Relaxed structures from a DFT study of interstitial H at the coincidence interface of B20 CoSi(001) with Ta-terminated WC-type TaN(0001)

They can include metastable forms and reference structures, such as a clean host or a free molecule. Learned potentials proposed many of the starting structures, and made any amorphous part.

A slab (Co80HN63Si80Ta84, net moment 0.5 μB), relaxed in r2SCAN with the first 74 atoms held:
308
Lattice="8.7644 0 0 -4.3822 17.5288 0 0 0 33.45" pbc="T T F"
N 7.292 2.448 13.733
N 1.429 2.474 13.706
N 4.379 2.505 13.719
N -0.018 4.941 13.67
N 2.913 4.954 13.697
N 5.825 4.983 13.695
N -1.473 7.415 13.727
N 1.437 7.44 13.696
N 0.001 9.927 13.716
N 5.828 0.007 13.765
N 4.38 7.473 13.751
N 2.921 9.933 13.775
N 5.842 9.959 13.778
N -1.463 12.439 13.833
N 1.44 12.474 13.785
N 0.008 15.025 13.794
N -1.473 17.503 13.765
N 4.363 17.49 13.776
N 4.381 12.469 13.867
N -2.93 14.991 13.857
N 2.909 14.967 13.851
Ta 2.89 1.722 15.095
Ta 7.297 4.138 15.067
Ta 2.886 6.648 15.109
Ta -1.422 9.074 15.103
Ta 0.023 1.628 15.238
Ta 1.437 4.118 15.25
Ta 4.364 4.226 15.189
Ta 0.008 6.552 15.202
Ta 2.894 11.606 15.223
Ta -1.439 14.159 15.224
Ta -0.01 16.723 15.237
Ta 2.881 16.682 15.194
Ta 5.803 1.726 15.277
Ta 5.821 6.644 15.283
Ta 1.441 9.048 15.258
Ta 4.381 9.159 15.267
Ta 0.008 11.543 15.253
Ta 1.414 14.095 15.29
Ta 5.857 11.592 15.386
Ta 4.412 14.145 15.418
Ta -2.922 16.674 15.365
Co 3.571 2.941 17.19
Co 7.95 3.071 17.195
Co 3.635 7.631 17.232
Co -0.873 7.708 17.216
Si 7.155 0.812 17.318
Si 2.756 5.24 17.264
Si 7.116 5.425 17.272
Si 2.671 0.666 17.35
Si 2.774 9.882 17.358
Si -1.777 9.964 17.398
Co 3.743 12.031 17.443
Co -0.918 12.128 17.419
Co -0.904 16.055 17.429
Co 3.705 16.214 17.409
Si 2.769 14.113 17.507
Si 1.381 12.011 17.594
Si -1.949 14.087 17.613
Si 1.373 16.198 17.593
Si 1.377 7.549 17.685
Si 1.378 2.992 17.815
Si 5.741 3.105 17.772
Co 0.522 5.383 17.993
Co 4.878 5.384 18.036
Si 5.742 7.591 17.963
Co 0.504 9.844 18.002
Co 4.888 0.867 18.053
Co 0.491 0.895 18.177
Co 0.541 14.1 18.211
Si -3.023 16.18 18.212
Co 4.858 9.792 18.264
Si 5.747 11.91 18.281
Co 4.791 14.097 18.467
H -0.011 13.326 5.477
Ta -0.011 1.606 6.513
Ta 2.909 1.61 6.52
Ta 5.834 1.61 6.521
Ta 1.451 4.123 6.502
Ta 4.372 4.122 6.5
Ta 7.292 4.122 6.502
Ta -0.01 6.636 6.504
Ta 2.91 6.638 6.502
Ta 5.834 6.638 6.504
Ta 4.373 9.143 6.531
Ta -1.466 9.154 6.529
Ta 1.447 9.154 6.529
Ta 2.924 11.642 6.561
Ta 5.823 11.642 6.563
Ta -0.009 11.651 6.551
Ta -1.47 14.142 6.56
Ta 1.45 14.142 6.558
Ta 4.373 14.143 6.575
Ta -2.928 16.627 6.554
Ta 2.907 16.628 6.553
Ta -0.01 16.651 6.552
N 1.449 2.449 7.982
N 7.293 2.449 7.982
N 4.371 2.451 7.983
N -0.011 4.962 7.969
N 2.91 4.962 7.969
N 5.833 4.963 7.97
N -1.471 7.472 7.981
N 1.45 7.473 7.98
N 4.373 7.473 7.985
N -0.009 9.973 8.006
N 2.913 9.978 8.013
N 5.833 9.979 8.015
N -1.471 12.477 8.035
N 1.453 12.477 8.032
N 4.374 12.477 8.044
N -2.936 14.973 8.037
N -0.01 14.973 8.032
N 2.918 14.973 8.035
N -1.473 17.471 8.014
N 1.452 17.472 8.014
N 4.372 17.469 8.013
Ta -0.011 1.618 9.408
Ta 2.91 1.62 9.407
Ta 5.832 1.619 9.41
Ta 1.45 4.126 9.387
Ta 4.371 4.128 9.387
Ta 7.293 4.126 9.385
Ta -0.01 6.634 9.39
Ta 2.912 6.635 9.391
Ta 5.832 6.636 9.394
Ta -1.47 9.141 9.416
Ta 1.452 9.141 9.416
Ta 4.373 9.142 9.424
Ta -0.009 11.644 9.444
Ta -2.933 16.643 9.449
Ta -0.01 16.644 9.441
Ta 2.913 16.643 9.445
Ta 2.913 11.645 9.454
Ta 5.835 11.646 9.46
Ta -1.471 14.144 9.461
Ta 1.453 14.144 9.457
Ta 4.374 14.144 9.473
N 7.292 2.449 10.849
N 1.445 2.458 10.848
N 4.374 2.459 10.849
N -0.008 4.959 10.83
N 2.909 4.96 10.833
N 5.829 4.967 10.834
N -1.474 7.461 10.847
N 1.449 7.468 10.844
N 4.375 7.471 10.854
N -0.005 9.971 10.874
N 2.915 9.971 10.885
N 5.831 9.977 10.889
N -1.472 12.475 10.917
N 1.453 12.477 10.908
N 4.378 12.478 10.931
N -2.933 14.976 10.93
N -0.009 14.977 10.912
N 2.915 14.972 10.922
N -1.476 17.476 10.885
N 1.451 17.483 10.885
N 4.374 17.475 10.891
Ta -0.015 1.62 12.309
Ta 2.909 1.627 12.287
Ta 5.83 1.631 12.315
Ta 1.448 4.129 12.283
Ta 4.371 4.137 12.279
Ta 7.288 4.126 12.26
Ta -0.012 6.623 12.279
Ta 2.912 6.63 12.274
Ta 5.829 6.634 12.301
Ta -1.472 9.128 12.297
Ta 1.455 9.131 12.315
Ta 4.377 9.137 12.333
Ta -0.007 11.636 12.344
Ta 2.91 16.648 12.345
Ta -0.01 16.66 12.341
Ta 2.917 11.637 12.357
Ta 5.835 11.64 12.387
Ta -1.467 14.144 12.374
Ta 1.453 14.146 12.369
Ta 4.375 14.142 12.41
Ta -2.934 16.648 12.371
Co 2.654 4.357 19.347
Co 7.028 4.379 19.321
Si 3.553 2.198 19.438
Si 7.912 2.226 19.433
Si 3.535 6.64 19.416
Si -0.827 6.657 19.399
Co -1.704 8.826 19.434
Co 2.613 8.778 19.385
Co 2.62 17.488 19.428
Si -0.799 11.05 19.538
Co -1.684 17.503 19.516
Si 3.517 11.028 19.581
Co 2.609 13.116 19.56
Si -0.813 15.351 19.624
Si 3.489 15.406 19.643
Co -1.705 13.165 19.66
Si 0.515 4.417 20.173
Si 4.903 4.428 20.192
Si 0.512 8.826 20.217
Si 0.512 0.044 20.337
Si 4.908 0.025 20.29
Co 1.41 2.176 20.325
Co 5.784 2.165 20.296
Co 1.397 6.553 20.296
Co 5.795 6.572 20.285
Si 4.909 8.813 20.31
Co 1.401 10.927 20.433
Si 0.521 13.18 20.377
Co 5.795 10.949 20.454
Si 4.9 13.184 20.494
Co -2.974 15.337 20.509
Co 1.391 15.304 20.482
Co 3.606 3.117 21.577
Co 7.964 3.119 21.563
Si 2.716 5.241 21.618
Si 7.094 5.247 21.611
Co -0.771 7.484 21.58
Co 3.587 7.477 21.588
Si 2.715 0.881 21.702
Si 7.08 0.88 21.69
Si -1.645 9.623 21.704
Si 2.712 9.599 21.712
Co -0.768 11.862 21.735
Co 3.562 11.852 21.728
Co -0.77 16.271 21.731
Co 3.57 16.282 21.72
Si -1.659 14.021 21.821
Si 2.706 14.009 21.801
Si 1.337 3.064 22.448
Si 5.727 3.064 22.451
Co 0.469 5.3 22.49
Co 4.853 5.295 22.5
Si 1.354 7.43 22.465
Si 5.731 7.421 22.463
Co 0.463 0.926 22.565
Co 4.855 0.926 22.567
Co 0.472 9.66 22.578
Co 4.854 9.661 22.587
Si 1.346 11.801 22.585
Si 5.734 11.804 22.59
Si -3.055 16.218 22.582
Si 1.341 16.217 22.579
Co 0.478 14.058 22.672
Co 4.844 14.053 22.666
Co 2.652 4.368 23.777
Co 7.04 4.373 23.778
Co -1.725 8.722 23.816
Co 2.656 8.73 23.845
Co 2.656 0.002 23.862
Co 7.036 0.006 23.873
Si 3.545 2.248 23.881
Si 7.924 2.247 23.881
Si -0.828 6.596 23.874
Si 3.55 6.6 23.874
Co -1.724 13.124 23.927
Co 2.643 13.125 23.923
Si -0.828 10.972 23.962
Si 3.545 10.965 23.969
Si -0.844 15.383 23.98
Si 3.542 15.386 23.979
Si 0.52 0.068 24.746
Si 4.907 0.072 24.747
Co 1.411 2.214 24.707
Co 5.794 2.216 24.71
Si 0.53 4.433 24.676
Si 4.916 4.433 24.677
Co 1.415 6.571 24.698
Co 5.798 6.574 24.7
Si 0.538 8.794 24.725
Si 4.921 8.793 24.73
Co 5.805 10.935 24.774
Co 1.409 10.951 24.791
Si 0.529 13.187 24.807
Si 4.91 13.183 24.796
Co 1.415 15.348 24.794
Co -2.975 15.359 24.795
Co 3.551 3.151 25.977
Co 7.933 3.15 25.978
Co -0.827 7.501 25.987
Co 3.558 7.495 25.993
Co -0.832 11.876 26.069
Co 3.553 11.879 26.066
Co -0.83 16.305 26.055
Co 3.544 16.301 26.061
Si 2.675 0.93 26.284
Si 7.057 0.928 26.284
Si 2.676 5.28 26.252
Si 7.059 5.279 26.251
Si -1.7 9.631 26.309
Si 2.685 9.631 26.298
Si -1.698 14.047 26.328
Si 2.679 14.043 26.341
Co 0.489 5.334 26.817
Co 4.872 5.333 26.817
Co 0.488 0.984 26.856
Co 4.871 0.987 26.858
Si 1.312 3.146 26.866
Si 5.694 3.146 26.87
Si 1.319 7.486 26.881
Si 5.699 7.486 26.888
Co 0.494 9.694 26.871
Co 4.878 9.688 26.882
Si 1.319 11.89 26.948
Si 5.69 11.874 26.946
Co 0.489 14.11 26.916
Co 4.876 14.111 26.91
Si -3.071 16.304 26.932
Si 1.308 16.302 26.941

A slab (Co80HN63Si80Ta84, net moment 1.6 μB), relaxed in r2SCAN with the first 74 atoms held:
308
Lattice="8.7644 0 0 -4.3822 17.5288 0 0 0 33.45" pbc="T T F"
N 7.292 2.448 13.733
N 1.429 2.474 13.706
N 4.379 2.505 13.719
N -0.018 4.941 13.67
N 2.913 4.954 13.697
N 5.825 4.983 13.695
N -1.473 7.415 13.727
N 1.437 7.44 13.696
N 0.001 9.927 13.716
N 5.828 0.007 13.765
N 4.38 7.473 13.751
N 2.921 9.933 13.775
N 5.842 9.959 13.778
N -1.463 12.439 13.833
N 1.44 12.474 13.785
N 0.008 15.025 13.794
N -1.473 17.503 13.765
N 4.363 17.49 13.776
N 4.381 12.469 13.867
N -2.93 14.991 13.857
N 2.909 14.967 13.851
Ta 2.89 1.722 15.095
Ta 7.297 4.138 15.067
Ta 2.886 6.648 15.109
Ta -1.422 9.074 15.103
Ta 0.023 1.628 15.238
Ta 1.437 4.118 15.25
Ta 4.364 4.226 15.189
Ta 0.008 6.552 15.202
Ta 2.894 11.606 15.223
Ta -1.439 14.159 15.224
Ta -0.01 16.723 15.237
Ta 2.881 16.682 15.194
Ta 5.803 1.726 15.277
Ta 5.821 6.644 15.283
Ta 1.441 9.048 15.258
Ta 4.381 9.159 15.267
Ta 0.008 11.543 15.253
Ta 1.414 14.095 15.29
Ta 5.857 11.592 15.386
Ta 4.412 14.145 15.418
Ta -2.922 16.674 15.365
Co 3.571 2.941 17.19
Co 7.95 3.071 17.195
Co 3.635 7.631 17.232
Co -0.873 7.708 17.216
Si 7.155 0.812 17.318
Si 2.756 5.24 17.264
Si 7.116 5.425 17.272
Si 2.671 0.666 17.35
Si 2.774 9.882 17.358
Si -1.777 9.964 17.398
Co 3.743 12.031 17.443
Co -0.918 12.128 17.419
Co -0.904 16.055 17.429
Co 3.705 16.214 17.409
Si 2.769 14.113 17.507
Si 1.381 12.011 17.594
Si -1.949 14.087 17.613
Si 1.373 16.198 17.593
Si 1.377 7.549 17.685
Si 1.378 2.992 17.815
Si 5.741 3.105 17.772
Co 0.522 5.383 17.993
Co 4.878 5.384 18.036
Si 5.742 7.591 17.963
Co 0.504 9.844 18.002
Co 4.888 0.867 18.053
Co 0.491 0.895 18.177
Co 0.541 14.1 18.211
Si -3.023 16.18 18.212
Co 4.858 9.792 18.264
Si 5.747 11.91 18.281
Co 4.791 14.097 18.467
Ta -0.011 1.605 6.521
Ta 2.911 1.606 6.519
Ta 5.832 1.606 6.52
Ta 1.45 4.12 6.5
Ta 4.372 4.12 6.501
Ta 7.293 4.12 6.5
Ta -0.01 6.638 6.503
Ta 2.912 6.638 6.505
Ta 5.832 6.639 6.506
Ta 1.452 9.15 6.526
Ta -1.471 9.15 6.527
Ta 4.373 9.15 6.531
Ta -0.01 16.633 6.549
Ta -0.009 11.65 6.553
Ta 2.914 11.65 6.557
Ta 5.833 11.65 6.559
Ta -1.471 14.141 6.567
Ta 1.452 14.141 6.565
Ta 4.373 14.141 6.571
Ta -2.932 16.632 6.553
Ta 2.912 16.632 6.551
N 1.449 2.449 7.983
N 4.372 2.449 7.983
N 7.293 2.448 7.983
N -0.011 4.961 7.968
N 2.911 4.962 7.969
N 5.832 4.963 7.97
N -1.471 7.473 7.981
N 1.451 7.473 7.98
N 4.373 7.474 7.984
N -0.009 9.979 8.008
N 2.914 9.98 8.012
N 5.833 9.98 8.014
N -1.471 12.477 8.037
N 1.453 12.477 8.035
N 4.374 12.478 8.041
N -2.932 14.971 8.042
N -0.01 14.971 8.037
N 2.914 14.971 8.04
N -1.472 17.47 8.013
N 1.451 17.47 8.013
N 4.372 17.469 8.015
Ta -0.011 1.618 9.41
Ta 2.91 1.619 9.406
Ta 5.832 1.619 9.409
Ta 1.45 4.126 9.386
Ta 4.371 4.127 9.386
Ta 7.293 4.126 9.384
Ta -0.01 6.635 9.389
Ta 2.912 6.636 9.391
Ta 5.832 6.636 9.394
Ta -1.47 9.142 9.415
Ta 1.452 9.142 9.416
Ta 4.373 9.143 9.423
Ta -0.009 11.644 9.446
Ta -2.932 16.642 9.449
Ta -0.01 16.644 9.441
Ta 2.912 16.643 9.445
Ta 2.914 11.645 9.453
Ta 5.834 11.645 9.458
Ta -1.471 14.144 9.464
Ta 1.452 14.144 9.46
Ta 4.374 14.143 9.473
N 7.291 2.449 10.849
N 1.445 2.458 10.848
N 4.374 2.459 10.848
N -0.008 4.959 10.83
N 2.909 4.96 10.833
N 5.829 4.967 10.833
N -1.474 7.462 10.847
N 1.449 7.468 10.844
N 4.375 7.471 10.854
N -0.005 9.97 10.874
N 2.915 9.971 10.885
N 5.831 9.977 10.888
N -1.473 12.474 10.918
N 1.453 12.477 10.909
N 4.378 12.478 10.93
N -2.933 14.976 10.931
N -0.009 14.978 10.913
N 2.916 14.972 10.923
N -1.475 17.476 10.885
N 1.45 17.483 10.885
N 4.374 17.475 10.892
Ta -0.015 1.62 12.31
Ta 2.909 1.627 12.287
Ta 5.83 1.63 12.315
Ta 1.448 4.129 12.283
Ta 4.371 4.137 12.278
Ta 7.288 4.126 12.259
Ta -0.012 6.624 12.279
Ta 2.912 6.63 12.274
Ta 5.829 6.634 12.3
Ta -1.472 9.127 12.297
Ta 1.456 9.131 12.315
Ta 4.377 9.137 12.333
Ta -0.007 11.636 12.345
Ta 2.91 16.648 12.345
Ta -0.01 16.66 12.341
Ta 2.917 11.637 12.357
Ta 5.835 11.64 12.387
Ta -1.467 14.144 12.375
Ta 1.453 14.145 12.37
Ta 4.375 14.142 12.411
Ta -2.934 16.648 12.371
Co 2.654 4.356 19.347
Co 7.028 4.379 19.321
Si 3.553 2.197 19.438
Si 7.911 2.226 19.434
Si 3.535 6.639 19.414
Si -0.827 6.656 19.398
Co -1.704 8.826 19.433
Co 2.612 8.779 19.384
Co 2.621 17.488 19.429
Si -0.799 11.05 19.538
Co -1.684 17.503 19.517
Si 3.517 11.029 19.581
Co 2.608 13.117 19.561
Si -0.812 15.351 19.624
Si 3.489 15.407 19.644
Co -1.705 13.164 19.662
Si 0.514 4.417 20.173
Si 4.902 4.427 20.192
Si 0.512 8.826 20.216
Si 0.512 0.044 20.338
Si 4.908 0.025 20.29
Co 1.41 2.175 20.326
Co 5.784 2.164 20.297
Co 1.396 6.553 20.295
Co 5.794 6.57 20.284
Si 4.91 8.812 20.309
Co 1.399 10.927 20.434
Si 0.521 13.181 20.378
Co 5.795 10.948 20.454
Si 4.9 13.184 20.494
Co -2.973 15.337 20.51
Co 1.391 15.304 20.484
Co 3.606 3.116 21.578
Co 7.964 3.119 21.564
Si 2.714 5.24 21.617
Si 7.094 5.246 21.612
Co -0.771 7.483 21.578
Co 3.59 7.478 21.585
Si 2.715 0.881 21.703
Si 7.08 0.88 21.691
Si -1.642 9.625 21.701
Si 2.712 9.599 21.71
Co -0.765 11.861 21.735
Co 3.564 11.852 21.728
Co -0.769 16.271 21.733
Co 3.571 16.282 21.721
Si -1.658 14.02 21.823
Si 2.707 14.009 21.801
Si 1.337 3.064 22.449
Si 5.727 3.064 22.453
Co 0.467 5.3 22.491
Co 4.851 5.293 22.498
Si 1.352 7.429 22.462
Si 5.731 7.417 22.462
Co 0.464 0.926 22.567
Co 4.855 0.927 22.569
Co 0.474 9.662 22.577
Co 4.855 9.663 22.592
Si 1.348 11.8 22.589
Si 5.734 11.803 22.59
Si -3.054 16.218 22.585
Si 1.342 16.217 22.581
Co 0.477 14.059 22.676
Co 4.847 14.053 22.666
Co 2.653 4.368 23.775
Co 7.04 4.374 23.779
Co -1.728 8.724 23.805
Co 2.65 8.727 23.835
Co 2.657 0.002 23.864
Co 7.037 0.006 23.876
Si 7.925 2.248 23.882
Si 3.547 2.25 23.884
Si -0.828 6.601 23.878
Si 3.549 6.601 23.867
Co -1.726 13.116 23.93
Co 2.643 13.128 23.922
Si -0.822 10.969 23.966
Si 3.54 10.96 23.97
Si -0.841 15.385 23.984
Si 3.544 15.386 23.981
Si 0.522 0.068 24.749
Co 1.413 2.216 24.709
Co 5.795 2.22 24.712
Si 0.53 4.434 24.677
Si 4.918 4.441 24.68
Co 1.411 6.571 24.695
Co 5.801 6.578 24.7
Si 0.542 8.797 24.733
Si 4.916 8.794 24.736
Si 4.908 0.074 24.75
Co 1.418 10.945 24.796
Co 5.806 10.928 24.778
Si 0.533 13.185 24.81
Si 4.91 13.187 24.794
Co 1.417 15.348 24.797
Co -2.972 15.358 24.8
Co 3.556 3.16 25.978
Co 7.933 3.151 25.979
Co -0.833 7.512 25.993
Co 3.549 7.483 25.973
Co -0.828 11.874 26.07
Co 3.553 11.887 26.056
Co -0.828 16.306 26.058
Co 3.547 16.3 26.065
Si 7.061 5.286 26.246
Si 2.678 0.934 26.288
Si 7.059 0.93 26.286
Si 2.679 5.287 26.257
Si -1.699 9.64 26.332
Si -1.693 14.043 26.333
Si 2.683 14.04 26.342
Si 2.711 9.637 26.382
Co 0.488 5.337 26.814
Co 4.879 5.358 26.827
Co 0.49 0.985 26.858
Co 4.873 0.993 26.86
Si 1.312 3.15 26.868
Si 5.696 3.158 26.872
Si 1.324 7.486 26.88
Si 5.676 7.533 26.888
Co 0.504 9.694 26.878
Co 4.889 9.721 26.883
Si 1.323 11.888 26.947
Co 0.493 14.112 26.921
Co 4.884 14.103 26.916
Si -3.069 16.304 26.936
Si 1.309 16.305 26.943
Si 5.689 11.851 26.954
H 4.571 9.45 28.301

A slab (Co80HN63Si80Ta84, net moment 0.8 μB), relaxed in r2SCAN with the first 74 atoms held:
308
Lattice="8.7644 0 0 -4.3822 17.5288 0 0 0 33.45" pbc="T T F"
N 7.292 2.448 13.733
N 1.429 2.474 13.706
N 4.379 2.505 13.719
N -0.018 4.941 13.67
N 2.913 4.954 13.697
N 5.825 4.983 13.695
N -1.473 7.415 13.727
N 1.437 7.44 13.696
N 0.001 9.927 13.716
N 5.828 0.007 13.765
N 4.38 7.473 13.751
N 2.921 9.933 13.775
N 5.842 9.959 13.778
N -1.463 12.439 13.833
N 1.44 12.474 13.785
N 0.008 15.025 13.794
N -1.473 17.503 13.765
N 4.363 17.49 13.776
N 4.381 12.469 13.867
N -2.93 14.991 13.857
N 2.909 14.967 13.851
Ta 2.89 1.722 15.095
Ta 7.297 4.138 15.067
Ta 2.886 6.648 15.109
Ta -1.422 9.074 15.103
Ta 0.023 1.628 15.238
Ta 1.437 4.118 15.25
Ta 4.364 4.226 15.189
Ta 0.008 6.552 15.202
Ta 2.894 11.606 15.223
Ta -1.439 14.159 15.224
Ta -0.01 16.723 15.237
Ta 2.881 16.682 15.194
Ta 5.803 1.726 15.277
Ta 5.821 6.644 15.283
Ta 1.441 9.048 15.258
Ta 4.381 9.159 15.267
Ta 0.008 11.543 15.253
Ta 1.414 14.095 15.29
Ta 5.857 11.592 15.386
Ta 4.412 14.145 15.418
Ta -2.922 16.674 15.365
Co 3.571 2.941 17.19
Co 7.95 3.071 17.195
Co 3.635 7.631 17.232
Co -0.873 7.708 17.216
Si 7.155 0.812 17.318
Si 2.756 5.24 17.264
Si 7.116 5.425 17.272
Si 2.671 0.666 17.35
Si 2.774 9.882 17.358
Si -1.777 9.964 17.398
Co 3.743 12.031 17.443
Co -0.918 12.128 17.419
Co -0.904 16.055 17.429
Co 3.705 16.214 17.409
Si 2.769 14.113 17.507
Si 1.381 12.011 17.594
Si -1.949 14.087 17.613
Si 1.373 16.198 17.593
Si 1.377 7.549 17.685
Si 1.378 2.992 17.815
Si 5.741 3.105 17.772
Co 0.522 5.383 17.993
Co 4.878 5.384 18.036
Si 5.742 7.591 17.963
Co 0.504 9.844 18.002
Co 4.888 0.867 18.053
Co 0.491 0.895 18.177
Co 0.541 14.1 18.211
Si -3.023 16.18 18.212
Co 4.858 9.792 18.264
Si 5.747 11.91 18.281
Co 4.791 14.097 18.467
Ta -0.011 1.605 6.521
Ta 2.911 1.606 6.519
Ta 5.832 1.606 6.52
Ta 1.45 4.12 6.5
Ta 4.372 4.12 6.501
Ta 7.293 4.12 6.5
Ta -0.01 6.638 6.503
Ta 2.912 6.638 6.505
Ta 5.832 6.639 6.506
Ta -1.471 9.15 6.527
Ta 1.452 9.15 6.526
Ta 4.373 9.15 6.531
Ta -0.01 16.633 6.549
Ta -0.009 11.65 6.553
Ta 2.914 11.65 6.557
Ta 5.833 11.65 6.559
Ta -1.471 14.141 6.567
Ta 1.452 14.141 6.565
Ta 4.373 14.141 6.571
Ta -2.932 16.632 6.553
Ta 2.912 16.632 6.551
N 1.449 2.449 7.983
N 4.372 2.449 7.983
N 7.293 2.448 7.983
N -0.011 4.961 7.968
N 2.911 4.962 7.969
N 5.832 4.962 7.97
N -1.471 7.473 7.981
N 1.451 7.473 7.98
N 4.373 7.474 7.984
N -0.009 9.979 8.008
N 2.914 9.98 8.012
N 5.833 9.98 8.014
N -1.471 12.477 8.037
N 1.453 12.477 8.035
N 4.374 12.478 8.041
N -2.932 14.971 8.042
N -0.01 14.971 8.037
N 2.914 14.971 8.04
N -1.472 17.47 8.013
N 1.451 17.47 8.013
N 4.372 17.469 8.015
Ta -0.011 1.618 9.41
Ta 2.91 1.619 9.406
Ta 5.832 1.619 9.409
Ta 1.45 4.126 9.386
Ta 4.371 4.127 9.386
Ta 7.293 4.126 9.384
Ta -0.01 6.635 9.389
Ta 2.912 6.636 9.391
Ta 5.832 6.636 9.394
Ta -1.47 9.142 9.415
Ta 1.452 9.142 9.416
Ta 4.373 9.143 9.423
Ta -0.009 11.644 9.446
Ta -2.932 16.642 9.449
Ta -0.01 16.644 9.441
Ta 2.912 16.643 9.445
Ta 2.914 11.645 9.453
Ta 5.834 11.645 9.458
Ta -1.471 14.144 9.464
Ta 1.452 14.144 9.46
Ta 4.374 14.143 9.473
N 7.291 2.449 10.849
N 1.445 2.458 10.848
N 4.374 2.459 10.848
N -0.008 4.959 10.83
N 2.909 4.96 10.833
N 5.829 4.967 10.833
N -1.474 7.462 10.847
N 1.449 7.468 10.844
N 4.375 7.471 10.854
N -0.005 9.97 10.874
N 2.915 9.971 10.885
N 5.831 9.977 10.888
N -1.473 12.474 10.918
N 1.454 12.477 10.909
N 4.378 12.478 10.93
N -2.933 14.976 10.931
N -0.009 14.978 10.913
N 2.916 14.972 10.923
N -1.475 17.476 10.885
N 1.45 17.483 10.885
N 4.374 17.475 10.892
Ta -0.015 1.62 12.31
Ta 2.909 1.627 12.287
Ta 5.83 1.63 12.315
Ta 1.448 4.129 12.283
Ta 4.371 4.137 12.278
Ta 7.288 4.126 12.259
Ta -0.012 6.624 12.279
Ta 2.912 6.63 12.274
Ta 5.829 6.634 12.3
Ta -1.472 9.128 12.297
Ta 1.456 9.131 12.315
Ta 4.377 9.137 12.333
Ta -0.007 11.636 12.345
Ta 2.91 16.648 12.345
Ta -0.01 16.66 12.341
Ta 2.917 11.637 12.357
Ta 5.835 11.64 12.387
Ta -1.467 14.144 12.375
Ta 1.453 14.145 12.37
Ta 4.375 14.142 12.411
Ta -2.934 16.648 12.371
Co 2.654 4.357 19.347
Co 7.027 4.379 19.321
Si 3.552 2.198 19.438
Si 7.912 2.227 19.433
Si 3.534 6.639 19.416
Si -0.827 6.657 19.399
Co -1.705 8.826 19.434
Co 2.612 8.778 19.385
Co 2.622 17.489 19.429
Si -0.799 11.05 19.538
Co -1.684 17.503 19.517
Si 3.517 11.029 19.581
Co 2.609 13.115 19.56
Si -0.811 15.351 19.623
Si 3.49 15.407 19.643
Co -1.704 13.164 19.661
Si 0.514 4.417 20.172
Si 4.9 4.427 20.193
Si 0.511 8.825 20.217
Si 0.512 0.046 20.338
Si 4.91 0.026 20.291
Co 1.411 2.175 20.325
Co 5.785 2.166 20.293
Co 1.397 6.554 20.294
Co 5.792 6.572 20.283
Si 4.907 8.812 20.31
Co 1.4 10.927 20.434
Si 0.522 13.181 20.378
Co 5.795 10.949 20.454
Si 4.9 13.184 20.494
Co -2.973 15.337 20.508
Co 1.395 15.306 20.48
Co 3.598 3.116 21.579
Co 7.961 3.12 21.563
Si 2.712 5.24 21.621
Si 7.09 5.248 21.609
Co -0.776 7.484 21.578
Co 3.585 7.477 21.589
Si 2.718 0.881 21.701
Si 7.082 0.881 21.69
Si -1.646 9.623 21.704
Si 2.712 9.6 21.712
Co -0.767 11.861 21.733
Co 3.563 11.852 21.728
Co -0.771 16.269 21.727
Co 3.572 16.284 21.721
Si -1.656 14.021 21.82
Si 2.708 14.01 21.801
Si 1.335 3.064 22.45
Si 5.722 3.065 22.447
Co 0.465 5.302 22.484
Co 4.848 5.294 22.502
Si 1.35 7.432 22.462
Si 5.728 7.421 22.463
Co 0.466 0.93 22.571
Co 4.858 0.928 22.565
Co 0.472 9.662 22.576
Co 4.853 9.662 22.586
Si 1.347 11.803 22.585
Si 5.734 11.804 22.59
Si -3.052 16.218 22.58
Si 1.343 16.219 22.577
Co 0.483 14.059 22.67
Co 4.846 14.054 22.665
Co 2.638 4.367 23.787
Co 7.03 4.375 23.773
Co -1.729 8.725 23.817
Co 2.652 8.729 23.845
Co 2.661 0.002 23.859
Co 7.039 0.008 23.877
Si 7.914 2.246 23.876
Si 3.538 2.252 23.879
Si -0.836 6.6 23.868
Si 3.545 6.599 23.874
Co -1.724 13.125 23.926
Co 2.645 13.127 23.924
Si -0.828 10.973 23.962
Si 3.545 10.966 23.969
Si -0.841 15.38 23.972
Si 3.547 15.389 23.982
Si 0.527 0.071 24.742
Si 4.912 0.069 24.741
Co 1.402 2.208 24.745
Co 5.783 2.221 24.708
Si 0.506 4.444 24.655
Si 4.905 4.432 24.681
Co 1.407 6.57 24.7
Co 5.792 6.573 24.699
Si 0.534 8.797 24.724
Si 4.92 8.795 24.729
Co 5.804 10.936 24.774
Co 1.409 10.952 24.792
Si 0.531 13.19 24.806
Si 4.911 13.184 24.794
Co -2.974 15.36 24.794
Co 1.422 15.351 24.797
Co 3.535 3.145 25.988
Co 7.924 3.15 25.96
Co -0.829 7.5 25.984
Co 3.558 7.498 25.992
Co -0.823 16.29 26.05
Co -0.829 11.877 26.069
Co 3.554 11.88 26.067
Co 3.567 16.328 26.067
Si 2.703 0.89 26.198
Si 7.051 5.277 26.25
Si 7.056 0.938 26.286
Si 2.678 5.295 26.257
Si -1.7 9.632 26.308
Si 2.685 9.633 26.3
Si -1.699 14.04 26.33
Si 2.679 14.044 26.343
Co 0.482 5.336 26.814
Co 4.869 5.335 26.822
Co 0.504 0.979 26.937
Co 4.869 0.985 26.857
Si 5.687 3.148 26.868
Si 1.31 3.185 26.858
Si 1.318 7.489 26.878
Si 5.7 7.486 26.886
Co 0.494 9.694 26.872
Co 4.879 9.688 26.883
Si 1.321 11.889 26.948
Si 5.691 11.873 26.946
Co 0.492 14.111 26.918
Co 4.873 14.106 26.91
Si -3.05 16.28 26.942
Si 1.313 16.303 26.943
H 1.17 2.025 28.047
